Relaxed point defects in Ti20Sn8Ga7 (C2/m)

Each is one defect in a periodic cell, named by the atoms that it adds and removes. Nearby atoms may have rearranged, and its site needn't be the most stable one. Unless it was free, the lattice is the bulk crystal's, which may come from another functional.

One interstitial N atom (Ga7NSn8Ti20, net moment 6.1 μB), relaxed in r2SCAN with the lattice free:
36
Lattice="4.0288 -6.9185 -0.0147 0 13.8371 0 -4.1077 6.9185 11.088" pbc="T T T"
Ti 3.122 -5.249 1.119
Ti 3.122 5.205 1.119
Ti 1.764 -0.022 1.154
Ga 1.615 -2.767 1.353
Ga 1.615 2.723 1.353
Sn 0.808 6.896 1.362
Ti -0.045 4.52 2.708
Ti -0.045 9.273 2.708
Ga -0.112 13.815 2.864
Sn -0.98 6.896 4.032
Ti 1.051 1.855 4.086
Sn 2.427 4.238 4.08
Sn 2.427 9.555 4.08
Ti 1.051 11.938 4.086
Ti 1.768 6.896 4.203
Ti -0.048 4.613 5.519
Ti -0.048 9.18 5.519
Ga -0.048 13.815 5.519
Ti -1.864 6.896 6.834
Sn 0.885 6.896 7.005
Sn -2.523 9.555 6.957
Ti -1.147 11.938 6.951
Ti -1.147 15.692 6.951
Sn -2.523 18.075 6.957
Ga 0.016 -0.022 8.174
Ti -0.051 4.52 8.33
Ti -0.051 9.273 8.33
Sn -0.904 6.896 9.675
Ga -1.711 11.07 9.684
Ga -1.711 16.56 9.684
Ti -3.218 8.588 9.918
Ti -1.86 13.815 9.883
Ti -3.218 19.042 9.918
Ti -0.087 4.463 11.055
Ti -0.087 9.33 11.055
N -0.087 13.815 11.055
